Relaxed structures from a DFT study of these cases:
- a 2-atom Cu cluster on α-cristobalite SiO2(101) with 4.9 Cl per nm²
- a single Cu adatom on α-cristobalite SiO2(101) with 4.9 Cl per nm²
- a 3-atom Cu cluster on α-cristobalite SiO2(101) with 4.9 Cl per nm²
- a 4-atom Cu cluster on α-cristobalite SiO2(101) with 4.9 Cl per nm²
- a 5-atom Cu cluster on α-cristobalite SiO2(101) with 4.9 Cl per nm²
- a 6-atom Cu cluster on α-cristobalite SiO2(101) with 4.9 Cl per nm²

They can include metastable forms and reference structures, such as a clean host or a free molecule. Learned potentials proposed many of the starting structures, and made any amorphous part.

A slab (Cl8Cu2H8O56Si32), relaxed in r2SCAN+rVV10 with the first 40 atoms held:
106
Lattice="12.8567 0 0 -2.0524 12.6918 0 0 0 27.2" pbc="T T F"
H 7.08 2.814 2
H 3.353 5.987 2
H -0.375 9.16 2
H 8.755 12.333 2
H 1.73 0.184 2.474
H 10.859 3.357 2.474
H 7.132 6.53 2.474
H 3.405 9.703 2.474
O 5.86 1.102 3.332
O 2.133 4.275 3.332
O 11.262 7.448 3.332
O 7.535 10.621 3.332
Si 6.589 2.542 3.355
Si 2.862 5.715 3.355
Si -0.866 8.888 3.355
Si 8.264 12.061 3.355
Si 2.254 0.294 3.843
O 9.267 0.518 3.774
Si 11.383 3.467 3.843
O 5.539 3.691 3.774
Si 7.656 6.64 3.843
O 1.812 6.864 3.774
Si 3.929 9.813 3.843
O 10.941 10.037 3.774
O 0 2.816 3.898
O 9.129 5.989 3.898
O 5.402 9.162 3.898
O 1.675 12.335 3.898
Si 5.232 0.017 4.345
O 2.383 1.84 4.29
Si 1.505 3.19 4.345
O 11.512 5.013 4.29
Si 10.634 6.363 4.345
O 7.785 8.186 4.29
Si 6.907 9.536 4.345
O 4.058 11.359 4.29
O 7.806 2.578 4.414
O 4.078 5.75 4.414
O 0.351 8.923 4.414
O 9.48 12.096 4.414
Si 9.104 1.72 4.843
Si 5.375 4.891 4.844
Si 1.649 8.064 4.843
Si 10.778 11.238 4.842
O 10.408 2.675 4.867
O 6.68 5.847 4.866
O 2.953 9.02 4.866
O -0.775 12.194 4.866
O 5.26 0.649 5.833
O 1.547 3.821 5.833
O 10.663 6.99 5.837
O 6.931 10.169 5.835
O 8.906 1.13 6.33
O 5.179 4.281 6.323
O 1.451 7.455 6.323
O 10.582 10.625 6.32
Si 4.788 0.359 7.348
Si 6.452 9.866 7.346
O 0.396 2.08 7.386
Si 1.086 3.536 7.353
O 9.516 5.219 7.366
Si 10.197 6.686 7.352
O 5.75 8.413 7.355
O 2.012 11.608 7.373
O 11.098 0.624 7.726
Si 9.603 1.225 7.786
O 3.75 1.496 7.822
O 7.341 3.788 7.757
Si 5.854 4.422 7.785
O 0.022 4.663 7.806
O 3.605 6.94 7.77
Si 2.13 7.596 7.783
O 9.129 7.799 7.83
O -0.119 10.105 7.771
Si -1.597 10.757 7.781
O 5.377 10.967 7.828
O 6.002 5.972 8.207
O 2.276 9.148 8.203
O -1.45 12.305 8.213
O 6.066 0.408 8.334
Si 12.568 0.951 8.307
O 9.704 2.768 8.27
Si 8.819 4.106 8.301
Si 5.089 7.292 8.301
O 7.719 9.925 8.345
Si 1.361 10.469 8.306
O 2.346 3.618 8.356
O 11.456 6.764 8.358
O 8.728 0.329 8.792
O 4.928 3.647 8.84
Si -0.127 5.897 8.84
O 1.194 6.818 8.836
Si 8.988 9.06 8.837
O 10.32 9.964 8.819
Si 5.275 12.237 8.833
Si 3.603 2.734 8.856
Cl 12.446 1.565 10.227
Cl 8.769 4.94 10.193
Cl 5.011 7.923 10.222
Cl 1.277 11.098 10.227
Cl 3.293 2.087 10.734
Cl -0.412 5.241 10.724
Cl 8.701 8.456 10.739
Cl 4.943 11.457 10.718
Cu 7.723 3.088 10.996
Cu 7.075 0.998 11.251

A slab (Cl8Cu2H8O56Si32), relaxed in r2SCAN+rVV10 with the first 40 atoms held:
106
Lattice="12.8567 0 0 -2.0524 12.6918 0 0 0 27.2" pbc="T T F"
H 7.08 2.814 2
H 3.353 5.987 2
H -0.375 9.16 2
H 8.755 12.333 2
H 1.73 0.184 2.474
H 10.859 3.357 2.474
H 7.132 6.53 2.474
H 3.405 9.703 2.474
O 5.86 1.102 3.332
O 2.133 4.275 3.332
O 11.262 7.448 3.332
O 7.535 10.621 3.332
Si 6.589 2.542 3.355
Si 2.862 5.715 3.355
Si -0.866 8.888 3.355
Si 8.264 12.061 3.355
Si 2.254 0.294 3.843
O 9.267 0.518 3.774
Si 11.383 3.467 3.843
O 5.539 3.691 3.774
Si 7.656 6.64 3.843
O 1.812 6.864 3.774
Si 3.929 9.813 3.843
O 10.941 10.037 3.774
O 0 2.816 3.898
O 9.129 5.989 3.898
O 5.402 9.162 3.898
O 1.675 12.335 3.898
Si 5.232 0.017 4.345
O 2.383 1.84 4.29
Si 1.505 3.19 4.345
O 11.512 5.013 4.29
Si 10.634 6.363 4.345
O 7.785 8.186 4.29
Si 6.907 9.536 4.345
O 4.058 11.359 4.29
O 7.806 2.578 4.414
O 4.078 5.75 4.414
O 0.351 8.923 4.414
O 9.48 12.096 4.414
Si 9.103 1.719 4.843
Si 5.375 4.891 4.843
Si 1.649 8.064 4.844
Si 10.778 11.239 4.842
O 10.407 2.675 4.864
O 6.68 5.847 4.864
O 2.953 9.02 4.865
O -0.775 12.193 4.865
O 5.26 0.648 5.832
O 1.533 3.821 5.834
O 10.673 6.991 5.834
O 6.948 10.156 5.841
O 8.907 1.111 6.321
O 5.176 4.286 6.322
O 1.447 7.462 6.325
O 10.582 10.637 6.326
Si 4.764 0.403 7.349
Si 10.174 6.737 7.344
Si 6.425 9.913 7.349
O 0.299 2.145 7.4
Si 1.039 3.578 7.351
O 9.43 5.309 7.396
O 5.69 8.48 7.388
O 1.976 11.659 7.399
O 11.044 0.618 7.793
Si 9.57 1.28 7.785
O 3.724 1.562 7.769
O 7.315 3.792 7.792
Si 5.841 4.453 7.787
O 0.001 4.739 7.775
O 3.58 6.96 7.804
Si 2.111 7.629 7.79
O 9.133 7.906 7.754
O -0.139 10.143 7.808
Si -1.606 10.813 7.787
O 5.403 11.084 7.766
O 9.723 2.84 8.174
O 5.991 6.013 8.178
O 2.266 9.188 8.181
O -1.459 12.369 8.184
Si 12.524 0.989 8.325
Si 8.799 4.149 8.319
Si 5.066 7.324 8.323
Si 1.349 10.503 8.329
O 6.017 0.474 8.362
O 2.291 3.644 8.366
O 11.412 6.813 8.375
O 7.666 9.959 8.395
O 8.616 0.528 8.838
Si 3.57 2.774 8.832
O 4.89 3.699 8.842
Si -0.159 5.949 8.838
O 1.153 6.883 8.847
Si 8.979 9.126 8.794
O 10.281 10.062 8.838
Si 5.242 12.296 8.832
Cl 12.448 1.577 10.254
Cl 8.733 4.737 10.252
Cl 5.027 7.929 10.251
Cl 1.286 11.093 10.258
Cl 3.29 2.079 10.699
Cl -0.439 5.259 10.707
Cl 8.788 8.34 10.691
Cl 4.982 11.591 10.695
Cu 7.342 9.268 12.11
Cu 6.152 9.879 13.852

A slab (Cl8Cu2H8O56Si32), relaxed in r2SCAN+rVV10 with the first 40 atoms held:
106
Lattice="12.8567 0 0 -2.0524 12.6918 0 0 0 27.2" pbc="T T F"
H 7.08 2.814 2
H 3.353 5.987 2
H -0.375 9.16 2
H 8.755 12.333 2
H 1.73 0.184 2.474
H 10.859 3.357 2.474
H 7.132 6.53 2.474
H 3.405 9.703 2.474
O 5.86 1.102 3.332
O 2.133 4.275 3.332
O 11.262 7.448 3.332
O 7.535 10.621 3.332
Si 6.589 2.542 3.355
Si 2.862 5.715 3.355
Si -0.866 8.888 3.355
Si 8.264 12.061 3.355
Si 2.254 0.294 3.843
O 9.267 0.518 3.774
Si 11.383 3.467 3.843
O 5.539 3.691 3.774
Si 7.656 6.64 3.843
O 1.812 6.864 3.774
Si 3.929 9.813 3.843
O 10.941 10.037 3.774
O 0 2.816 3.898
O 9.129 5.989 3.898
O 5.402 9.162 3.898
O 1.675 12.335 3.898
Si 5.232 0.017 4.345
O 2.383 1.84 4.29
Si 1.505 3.19 4.345
O 11.512 5.013 4.29
Si 10.634 6.363 4.345
O 7.785 8.186 4.29
Si 6.907 9.536 4.345
O 4.058 11.359 4.29
O 7.806 2.578 4.414
O 4.078 5.75 4.414
O 0.351 8.923 4.414
O 9.48 12.096 4.414
Si 9.103 1.719 4.844
Si 5.376 4.891 4.842
Si 1.648 8.064 4.845
Si 10.778 11.238 4.843
O 10.407 2.675 4.865
O 6.68 5.847 4.865
O 2.953 9.018 4.867
O -0.775 12.193 4.864
O 5.265 0.659 5.829
O 1.551 3.814 5.834
O 10.662 6.996 5.832
O 6.945 10.171 5.832
O 8.906 1.12 6.326
O 5.175 4.286 6.322
O 1.453 7.464 6.337
O 10.579 10.633 6.322
Si 4.765 0.415 7.343
Si 1.056 3.587 7.349
Si 10.166 6.763 7.348
Si 6.441 9.927 7.345
O 0.291 2.171 7.428
O 9.449 5.322 7.421
O 5.701 8.493 7.381
O 1.967 11.676 7.374
O 0.04 4.785 7.732
O 11.042 0.631 7.801
Si 9.567 1.288 7.792
O 3.733 1.579 7.774
O 7.322 3.803 7.784
Si 5.848 4.462 7.781
O 3.593 6.984 7.824
Si 2.135 7.664 7.787
O 9.134 7.923 7.774
O -0.142 10.149 7.8
Si -1.614 10.814 7.786
O 5.404 11.089 7.763
O 9.721 2.847 8.188
O 6.001 6.022 8.161
O 2.265 9.22 8.173
O -1.458 12.377 8.162
Si 12.525 0.991 8.33
Si 8.8 4.16 8.328
Si 5.093 7.341 8.327
Si 1.338 10.535 8.32
O 6.014 0.472 8.364
O 2.3 3.661 8.372
O 11.432 6.847 8.354
O 7.685 9.991 8.372
O 8.613 0.534 8.845
Si 3.581 2.79 8.837
O 4.901 3.714 8.846
Si -0.167 5.958 8.814
Si 8.973 9.137 8.836
O 10.285 10.072 8.844
Si 5.242 12.297 8.829
O 1.166 6.912 8.879
Cl 1.275 11.159 10.233
Cl 12.459 1.546 10.271
Cl 8.711 4.744 10.26
Cl 5.066 7.93 10.251
Cl 3.3 2.104 10.707
Cl -0.45 5.213 10.659
Cl 8.717 8.436 10.704
Cl 4.959 11.591 10.692
Cu 1.625 7.503 10.833
Cu 2.123 8.235 12.833

A slab (Cl8Cu2H8O56Si32), relaxed in PBEsol with the first 40 atoms held:
106
Lattice="12.8567 0 0 -2.0524 12.6918 0 0 0 27.2" pbc="T T F"
H 7.08 2.814 2
H 3.353 5.987 2
H -0.375 9.16 2
H 8.755 12.333 2
H 1.73 0.184 2.474
H 10.859 3.357 2.474
H 7.132 6.53 2.474
H 3.405 9.703 2.474
O 5.86 1.102 3.332
O 2.133 4.275 3.332
O 11.262 7.448 3.332
O 7.535 10.621 3.332
Si 6.589 2.542 3.355
Si 2.862 5.715 3.355
Si -0.866 8.888 3.355
Si 8.264 12.061 3.355
Si 2.254 0.294 3.843
O 9.267 0.518 3.774
Si 11.383 3.467 3.843
O 5.539 3.691 3.774
Si 7.656 6.64 3.843
O 1.812 6.864 3.774
Si 3.929 9.813 3.843
O 10.941 10.037 3.774
O 0 2.816 3.898
O 9.129 5.989 3.898
O 5.402 9.162 3.898
O 1.675 12.335 3.898
Si 5.232 0.017 4.345
O 2.383 1.84 4.29
Si 1.505 3.19 4.345
O 11.512 5.013 4.29
Si 10.634 6.363 4.345
O 7.785 8.186 4.29
Si 6.907 9.536 4.345
O 4.058 11.359 4.29
O 7.806 2.578 4.414
O 4.078 5.75 4.414
O 0.351 8.923 4.414
O 9.48 12.096 4.414
Si 9.107 1.72 4.854
O 10.414 2.677 4.883
Si 5.379 4.89 4.856
O 6.686 5.849 4.883
Si 1.652 8.063 4.856
O 2.958 9.023 4.883
Si 10.782 11.237 4.855
O -0.769 12.196 4.883
O 5.259 0.638 5.846
O 1.551 3.821 5.843
O 6.919 10.165 5.847
O 10.656 6.967 5.856
O 8.91 1.13 6.349
O 5.18 4.287 6.346
O 1.455 7.459 6.347
O 10.588 10.629 6.344
Si 4.801 0.362 7.375
O 0.424 2.076 7.425
Si 1.1 3.542 7.374
O 9.517 5.211 7.445
Si 10.199 6.68 7.384
O 5.746 8.422 7.402
Si 6.447 9.882 7.375
O 2.017 11.612 7.432
O 11.128 0.617 7.732
Si 9.627 1.216 7.804
O 3.756 1.509 7.838
O 7.345 3.775 7.789
Si 5.861 4.431 7.815
O 0.021 4.665 7.826
O 3.612 6.926 7.809
Si 2.136 7.599 7.816
O 9.126 7.803 7.846
O -0.11 10.089 7.806
Si -1.589 10.758 7.813
O 5.37 10.984 7.869
O 9.73 2.758 8.313
O 6.025 5.981 8.251
O 2.296 9.15 8.256
O -1.419 12.304 8.265
O 6.084 0.436 8.362
Si 12.587 0.951 8.352
O 2.361 3.647 8.385
Si 8.816 4.085 8.373
O 11.465 6.784 8.389
Si 5.092 7.297 8.356
O 7.726 9.947 8.371
Si 1.364 10.467 8.367
O 8.783 0.291 8.82
Si 3.612 2.742 8.886
O 4.942 3.658 8.891
Si -0.123 5.898 8.873
O 1.205 6.818 8.882
Si 8.988 9.063 8.864
O 10.328 9.968 8.864
Si 5.288 12.259 8.896
Cl 12.445 1.555 10.276
Cl 8.756 4.903 10.286
Cl 5.01 7.899 10.289
Cl 1.266 11.072 10.298
Cl 3.291 2.091 10.766
Cl -0.418 5.242 10.76
Cl 8.693 8.45 10.769
Cl 4.93 11.384 10.762
Cu 7.808 2.997 10.914
Cu 7.174 0.89 11.153

A slab (Cl8Cu2H8O56Si32), relaxed in rev-vdW-DF2 with the first 40 atoms held:
106
Lattice="12.8567 0 0 -2.0524 12.6918 0 0 0 27.2" pbc="T T F"
H 7.08 2.814 2
H 3.353 5.987 2
H -0.375 9.16 2
H 8.755 12.333 2
H 1.73 0.184 2.474
H 10.859 3.357 2.474
H 7.132 6.53 2.474
H 3.405 9.703 2.474
O 5.86 1.102 3.332
O 2.133 4.275 3.332
O 11.262 7.448 3.332
O 7.535 10.621 3.332
Si 6.589 2.542 3.355
Si 2.862 5.715 3.355
Si -0.866 8.888 3.355
Si 8.264 12.061 3.355
Si 2.254 0.294 3.843
O 9.267 0.518 3.774
Si 11.383 3.467 3.843
O 5.539 3.691 3.774
Si 7.656 6.64 3.843
O 1.812 6.864 3.774
Si 3.929 9.813 3.843
O 10.941 10.037 3.774
O 0 2.816 3.898
O 9.129 5.989 3.898
O 5.402 9.162 3.898
O 1.675 12.335 3.898
Si 5.232 0.017 4.345
O 2.383 1.84 4.29
Si 1.505 3.19 4.345
O 11.512 5.013 4.29
Si 10.634 6.363 4.345
O 7.785 8.186 4.29
Si 6.907 9.536 4.345
O 4.058 11.359 4.29
O 7.806 2.578 4.414
O 4.078 5.75 4.414
O 0.351 8.923 4.414
O 9.48 12.096 4.414
Si 9.105 1.716 4.862
O 10.416 2.676 4.893
Si 5.377 4.887 4.861
O 6.688 5.848 4.892
Si 1.65 8.06 4.861
O 2.96 9.021 4.892
Si 10.78 11.234 4.86
O -0.767 12.195 4.892
O 5.264 0.65 5.847
O 1.545 3.829 5.844
O 10.664 6.997 5.849
O 6.93 10.174 5.847
O 5.173 4.264 6.346
O 1.444 7.439 6.346
O 10.575 10.609 6.343
O 8.897 1.114 6.354
Si 4.78 0.365 7.371
O 0.39 2.074 7.41
Si 1.073 3.545 7.371
O 9.511 5.214 7.382
Si 10.186 6.694 7.371
O 5.74 8.412 7.386
Si 6.438 9.877 7.367
O 2.007 11.602 7.401
O 11.106 0.579 7.746
Si 9.61 1.205 7.815
O 3.72 1.504 7.834
O 7.347 3.74 7.791
Si 5.861 4.405 7.815
O -0.011 4.669 7.819
O 3.612 6.894 7.795
Si 2.137 7.578 7.813
O 9.097 7.806 7.842
O -0.111 10.061 7.794
Si -1.589 10.74 7.81
O 5.346 10.985 7.835
O 6.041 5.963 8.234
O 2.313 9.137 8.235
O -1.412 12.295 8.242
Si 12.576 0.933 8.344
O 9.739 2.756 8.305
Si 8.83 4.092 8.337
Si 5.096 7.274 8.342
Si 1.369 10.451 8.346
O 6.05 0.437 8.387
O 2.332 3.647 8.391
O 11.44 6.79 8.399
O 7.704 9.954 8.384
O 8.729 0.322 8.846
Si 3.584 2.737 8.892
O 4.927 3.643 8.891
Si -0.145 5.899 8.879
O 1.194 6.813 8.885
Si 8.97 9.064 8.874
O 10.32 9.962 8.868
Si 5.258 12.239 8.883
Cl 8.78 4.93 10.241
Cl 12.437 1.534 10.279
Cl 5.004 7.873 10.283
Cl 1.269 11.065 10.282
Cl 4.922 11.374 10.746
Cl 3.262 2.078 10.776
Cl -0.431 5.227 10.769
Cl 8.678 8.448 10.784
Cu 7.77 3.046 11.113
Cu 7.115 0.929 11.349

A slab (Cl8Cu2H8O56Si32), relaxed in PBEsol with the first 40 atoms held:
106
Lattice="12.8567 0 0 -2.0524 12.6918 0 0 0 27.2" pbc="T T F"
H 7.08 2.814 2
H 3.353 5.987 2
H -0.375 9.16 2
H 8.755 12.333 2
H 1.73 0.184 2.474
H 10.859 3.357 2.474
H 7.132 6.53 2.474
H 3.405 9.703 2.474
O 5.86 1.102 3.332
O 2.133 4.275 3.332
O 11.262 7.448 3.332
O 7.535 10.621 3.332
Si 6.589 2.542 3.355
Si 2.862 5.715 3.355
Si -0.866 8.888 3.355
Si 8.264 12.061 3.355
Si 2.254 0.294 3.843
O 9.267 0.518 3.774
Si 11.383 3.467 3.843
O 5.539 3.691 3.774
Si 7.656 6.64 3.843
O 1.812 6.864 3.774
Si 3.929 9.813 3.843
O 10.941 10.037 3.774
O 0 2.816 3.898
O 9.129 5.989 3.898
O 5.402 9.162 3.898
O 1.675 12.335 3.898
Si 5.232 0.017 4.345
O 2.383 1.84 4.29
Si 1.505 3.19 4.345
O 11.512 5.013 4.29
Si 10.634 6.363 4.345
O 7.785 8.186 4.29
Si 6.907 9.536 4.345
O 4.058 11.359 4.29
O 7.806 2.578 4.414
O 4.078 5.75 4.414
O 0.351 8.923 4.414
O 9.48 12.096 4.414
Si 9.106 1.718 4.855
O 10.413 2.676 4.882
Si 5.379 4.891 4.856
O 6.686 5.849 4.882
Si 1.652 8.063 4.856
O 2.959 9.022 4.882
Si 10.781 11.238 4.855
O -0.768 12.195 4.883
O 5.258 0.639 5.847
O 1.532 3.813 5.847
O 10.668 6.983 5.848
O 6.943 10.151 5.852
O 8.906 1.118 6.345
O 5.177 4.293 6.347
O 1.452 7.467 6.349
O 10.583 10.642 6.349
Si 4.762 0.402 7.372
O 0.29 2.142 7.438
Si 1.036 3.576 7.372
O 9.421 5.306 7.435
Si 10.17 6.736 7.368
O 5.679 8.479 7.422
Si 6.42 9.914 7.368
O 1.966 11.658 7.438
O 11.04 0.606 7.84
Si 9.565 1.283 7.821
O 3.717 1.569 7.788
O 7.31 3.78 7.84
Si 5.838 4.459 7.822
O -0.008 4.745 7.789
Si 2.109 7.634 7.827
O 9.122 7.907 7.779
Si -1.61 10.817 7.822
O 5.389 11.09 7.778
O 3.578 6.948 7.856
O -0.144 10.13 7.854
O 9.731 2.842 8.232
O 6.004 6.018 8.231
O 2.276 9.193 8.235
O -1.45 12.371 8.239
O 6.011 0.486 8.399
Si 12.519 0.991 8.381
O 2.285 3.658 8.4
Si 8.793 4.151 8.378
O 11.408 6.825 8.409
Si 5.065 7.328 8.381
O 7.66 9.977 8.421
Si 1.344 10.506 8.385
Si 8.969 9.128 8.829
O 8.612 0.53 8.884
Si 3.564 2.775 8.865
O 4.886 3.707 8.89
Si -0.163 5.947 8.87
O 1.15 6.888 8.893
O 10.277 10.065 8.884
Si 5.235 12.292 8.866
Cl 12.449 1.574 10.315
Cl 8.73 4.737 10.313
Cl 5.037 7.931 10.313
Cl 1.284 11.091 10.319
Cl 3.28 2.08 10.738
Cl -0.443 5.25 10.742
Cl 8.761 8.357 10.738
Cl 4.979 11.578 10.731
Cu 7.314 9.269 12.129
Cu 6.092 9.886 13.848

A slab (Cl8Cu2H8O56Si32), relaxed in rev-vdW-DF2 with the first 40 atoms held:
106
Lattice="12.8567 0 0 -2.0524 12.6918 0 0 0 27.2" pbc="T T F"
H 7.08 2.814 2
H 3.353 5.987 2
H -0.375 9.16 2
H 8.755 12.333 2
H 1.73 0.184 2.474
H 10.859 3.357 2.474
H 7.132 6.53 2.474
H 3.405 9.703 2.474
O 5.86 1.102 3.332
O 2.133 4.275 3.332
O 11.262 7.448 3.332
O 7.535 10.621 3.332
Si 6.589 2.542 3.355
Si 2.862 5.715 3.355
Si -0.866 8.888 3.355
Si 8.264 12.061 3.355
Si 2.254 0.294 3.843
O 9.267 0.518 3.774
Si 11.383 3.467 3.843
O 5.539 3.691 3.774
Si 7.656 6.64 3.843
O 1.812 6.864 3.774
Si 3.929 9.813 3.843
O 10.941 10.037 3.774
O 0 2.816 3.898
O 9.129 5.989 3.898
O 5.402 9.162 3.898
O 1.675 12.335 3.898
Si 5.232 0.017 4.345
O 2.383 1.84 4.29
Si 1.505 3.19 4.345
O 11.512 5.013 4.29
Si 10.634 6.363 4.345
O 7.785 8.186 4.29
Si 6.907 9.536 4.345
O 4.058 11.359 4.29
O 7.806 2.578 4.414
O 4.078 5.75 4.414
O 0.351 8.923 4.414
O 9.48 12.096 4.414
Si 9.104 1.715 4.861
O 10.415 2.676 4.892
Si 5.377 4.888 4.861
O 6.687 5.849 4.892
Si 1.65 8.061 4.862
O 2.961 9.021 4.891
Si 10.78 11.235 4.86
O -0.766 12.194 4.892
O 5.26 0.653 5.845
O 1.535 3.825 5.846
O 10.673 6.995 5.847
O 6.946 10.163 5.852
O 8.896 1.098 6.346
O 5.167 4.273 6.347
O 1.441 7.447 6.349
O 10.573 10.622 6.349
Si 4.754 0.411 7.369
O 0.29 2.139 7.427
Si 1.027 3.584 7.37
O 9.422 5.303 7.424
Si 10.162 6.744 7.365
O 5.682 8.475 7.413
Si 6.413 9.921 7.368
O 1.969 11.655 7.429
O 11.048 0.573 7.822
Si 9.574 1.26 7.818
O 3.695 1.572 7.784
O 7.319 3.748 7.821
Si 5.846 4.438 7.818
O -0.028 4.748 7.787
O 3.587 6.916 7.831
Si 2.118 7.613 7.822
O 9.102 7.913 7.77
O -0.134 10.098 7.833
Si -1.6 10.796 7.817
O 5.37 11.091 7.781
O 9.756 2.828 8.211
O 6.029 6.005 8.21
O 2.302 9.179 8.213
O -1.423 12.359 8.216
O 6.004 0.503 8.401
Si 12.53 0.971 8.364
O 2.274 3.67 8.409
Si 8.805 4.132 8.36
O 11.396 6.838 8.417
Si 5.074 7.308 8.362
O 7.651 9.988 8.432
Si 1.356 10.487 8.368
Si 8.961 9.13 8.833
O 8.616 0.521 8.892
Si 3.553 2.779 8.871
O 4.888 3.701 8.895
Si -0.174 5.952 8.876
O 1.153 6.882 8.899
O 10.281 10.06 8.89
Si 5.223 12.298 8.873
Cl 12.441 1.545 10.31
Cl 8.721 4.71 10.306
Cl 5.016 7.899 10.305
Cl 1.273 11.06 10.314
Cl 3.27 2.069 10.746
Cl 8.76 8.329 10.735
Cl 4.944 11.581 10.741
Cl -0.456 5.242 10.751
Cu 7.528 9.464 12.275
Cu 6.364 10.2 14.017

A slab (Cl8Cu3H8O56Si32, net moment 1 μB), relaxed in r2SCAN+rVV10 with the first 40 atoms held:
107
Lattice="12.8567 0 0 -2.0524 12.6918 0 0 0 27.2" pbc="T T F"
H 7.08 2.814 2
H 3.353 5.987 2
H -0.375 9.16 2
H 8.755 12.333 2
H 1.73 0.184 2.474
H 10.859 3.357 2.474
H 7.132 6.53 2.474
H 3.405 9.703 2.474
O 5.86 1.102 3.332
O 2.133 4.275 3.332
O 11.262 7.448 3.332
O 7.535 10.621 3.332
Si 6.589 2.542 3.355
Si 2.862 5.715 3.355
Si -0.866 8.888 3.355
Si 8.264 12.061 3.355
Si 2.254 0.294 3.843
O 9.267 0.518 3.774
Si 11.383 3.467 3.843
O 5.539 3.691 3.774
Si 7.656 6.64 3.843
O 1.812 6.864 3.774
Si 3.929 9.813 3.843
O 10.941 10.037 3.774
O 0 2.816 3.898
O 9.129 5.989 3.898
O 5.402 9.162 3.898
O 1.675 12.335 3.898
Si 5.232 0.017 4.345
O 2.383 1.84 4.29
Si 1.505 3.19 4.345
O 11.512 5.013 4.29
Si 10.634 6.363 4.345
O 7.785 8.186 4.29
Si 6.907 9.536 4.345
O 4.058 11.359 4.29
O 7.806 2.578 4.414
O 4.078 5.75 4.414
O 0.351 8.923 4.414
O 9.48 12.096 4.414
Si 9.104 1.718 4.843
Si 5.376 4.893 4.843
Si 1.648 8.064 4.843
Si 10.778 11.237 4.844
O 10.407 2.674 4.866
O 6.68 5.848 4.866
O 2.953 9.019 4.866
O -0.775 12.193 4.866
O 5.257 0.651 5.835
O 1.531 3.824 5.831
O 10.678 6.993 5.834
O 6.936 10.159 5.838
O 8.909 1.106 6.32
O 5.18 4.298 6.329
O 1.448 7.457 6.322
O 10.582 10.628 6.323
Si 4.784 0.34 7.347
Si 1.059 3.53 7.345
O 2.033 11.578 7.35
O 0.341 2.085 7.367
O 9.526 5.252 7.385
Si 10.219 6.708 7.355
O 5.794 8.395 7.382
Si 6.476 9.861 7.355
O 7.374 3.792 7.729
O 3.615 6.961 7.741
O 11.066 0.585 7.77
Si 9.588 1.238 7.781
O 3.706 1.437 7.838
Si 5.88 4.395 7.783
O 0.02 4.662 7.825
Si 2.127 7.594 7.782
O 9.155 7.833 7.809
O -0.117 10.113 7.769
Si -1.594 10.767 7.783
O 5.407 10.973 7.829
O 9.737 2.785 8.212
O 2.275 9.141 8.215
O -1.449 12.319 8.203
O 6.049 0.404 8.347
Si 12.546 0.948 8.305
O 2.341 3.579 8.327
Si 8.845 4.122 8.307
O 5.979 5.938 8.265
Si 5.09 7.272 8.296
Si 1.365 10.464 8.302
O 11.478 6.785 8.36
O 7.738 9.941 8.356
O 8.649 0.446 8.821
Si 3.604 2.72 8.822
O 5.001 3.507 8.795
O 1.208 6.81 8.837
Si 9.007 9.069 8.842
O 10.332 9.986 8.838
Si 5.266 12.231 8.839
Si -0.121 5.901 8.859
Cl 12.467 1.584 10.222
Cl 8.727 4.738 10.226
Cl 5.014 8.06 10.206
Cl 1.289 11.113 10.216
Cl 3.269 1.995 10.726
Cl -0.414 5.258 10.74
Cl 8.711 8.415 10.723
Cl 4.98 11.616 10.736
Cu 3.878 6.296 11.07
Cu 3.209 4.175 11.363
Cu 2.848 5.689 13.074
